Relaxed structures: P63/mmc Be(0001) on P-3m1 PtS2(0001)

7 cells of Be(0001) on 3 of PtS2(0001), with [1-540] along [1-100]; the film is strained by +2.9% and +2.9% in the plane and −0.1% along its normal. The learned potential PET-MAD placed the film on the substrate, for up to three pairs of terminations. DFT then relaxed up to 6 Å on each side of the interface, with the rest of the substrate held and the rest of the film rigid, and the same atoms of each slab alone.

The interface (Be42Pt15S30), relaxed in r2SCAN+rVV10:
87
Lattice="0 6.1594 0 -5.3342 -3.0797 0 0 0 48" pbc="T T F"
S -1.782 1.02 7.186
S -3.56 4.1 7.186
S -0.004 4.1 7.186
Pt -3.56 -0.008 8.423
Pt -1.782 3.072 8.423
Pt -0.004 6.152 8.423
S -3.56 2.048 9.636
S -0.004 2.048 9.636
S -1.782 5.128 9.636
S -3.556 -2.053 12.27
S -1.778 1.027 12.27
S 0 4.106 12.27
Pt -3.556 0 13.495
Pt 0 0 13.495
Pt -1.778 3.08 13.495
S -1.778 -1.027 14.72
S -3.556 2.053 14.72
S 0 2.053 14.72
S -3.556 -2.053 17.363
S -1.778 1.027 17.363
S 0 4.106 17.363
Pt -3.556 0 18.588
Pt 0 0 18.588
Pt -1.778 3.08 18.588
S -1.778 -1.027 19.813
S -3.556 2.053 19.813
S 0 2.053 19.813
S -3.556 -2.053 22.457
S -1.778 1.027 22.457
S 0 4.106 22.457
Pt -3.556 0 23.682
Pt 0 0 23.682
Pt -1.778 3.08 23.682
S -1.778 -1.027 24.907
S -3.556 2.053 24.907
S 0 2.053 24.907
S -3.611 -1.976 27.382
S -1.691 1.031 27.382
S -0.058 4.04 27.382
Pt -3.564 0.016 28.552
Pt -1.801 3.086 28.562
Pt 0 6.15 28.574
S -3.562 2.049 29.746
S -1.786 -1.031 30.156
S -0.013 2.041 30.307
Be -3.563 2.047 31.836
Be -2.761 -0.15 31.938
Be -2.055 3.836 31.931
Be -0.527 5.533 31.94
Be -4.341 -1.912 31.972
Be -5.083 0.274 31.968
Be -1.268 1.613 31.97
Be -3.049 -1.443 33.694
Be -1.508 0.273 33.698
Be -3.811 0.726 33.665
Be -0.006 2.049 33.741
Be -2.29 2.493 33.666
Be -4.582 2.927 33.671
Be -0.791 4.242 33.695
Be -3.562 2.046 35.444
Be -4.321 -1.916 35.471
Be -2.8 -0.152 35.465
Be -5.086 0.289 35.471
Be -1.278 1.606 35.471
Be -2.037 3.804 35.462
Be -0.509 5.565 35.465
Be -3.054 -1.474 37.252
Be -1.529 0.286 37.252
Be -3.816 0.726 37.252
Be -0.005 2.045 37.252
Be -2.292 2.485 37.252
Be -4.577 2.925 37.252
Be -0.767 4.245 37.252
Be -4.326 -1.912 39.032
Be -2.802 -0.152 39.032
Be -5.088 0.288 39.032
Be -1.278 1.608 39.032
Be -3.564 2.048 39.032
Be -2.04 3.807 39.032
Be -0.516 5.567 39.032
Be -3.056 -1.472 40.849
Be -1.532 0.288 40.849
Be -3.818 0.728 40.849
Be -0.008 2.047 40.849
Be -2.294 2.487 40.849
Be -4.58 2.927 40.849
Be -0.77 4.247 40.849

The strained slab of P63/mmc Be(0001) alone (Be42), relaxed in r2SCAN+rVV10:
42
Lattice="0 6.1594 0 -5.3342 -3.0797 0 0 0 22.4" pbc="T T F"
Be -4.326 -1.912 6.694
Be -2.802 -0.152 6.694
Be -5.088 0.288 6.694
Be -1.278 1.607 6.694
Be -3.564 2.048 6.694
Be -2.04 3.807 6.694
Be -0.516 5.567 6.694
Be -3.054 -1.473 8.507
Be -1.53 0.287 8.507
Be -3.816 0.727 8.507
Be -0.006 2.047 8.507
Be -2.292 2.487 8.507
Be -4.578 2.926 8.507
Be -0.768 4.246 8.507
Be -4.327 -1.915 10.293
Be -2.803 -0.155 10.293
Be -5.089 0.285 10.293
Be -1.279 1.605 10.293
Be -3.565 2.045 10.293
Be -2.041 3.805 10.293
Be -0.517 5.565 10.293
Be -3.055 -1.476 12.087
Be -1.531 0.284 12.087
Be -3.817 0.724 12.087
Be -0.007 2.044 12.087
Be -2.293 2.484 12.087
Be -4.579 2.924 12.087
Be -0.769 4.244 12.087
Be -4.327 -1.914 13.867
Be -2.803 -0.154 13.867
Be -5.089 0.286 13.867
Be -1.279 1.606 13.867
Be -3.565 2.046 13.867
Be -2.041 3.806 13.867
Be -0.517 5.566 13.867
Be -3.058 -1.474 15.684
Be -1.534 0.286 15.684
Be -3.82 0.726 15.684
Be -0.009 2.046 15.684
Be -2.296 2.486 15.684
Be -4.582 2.926 15.684
Be -0.771 4.246 15.684
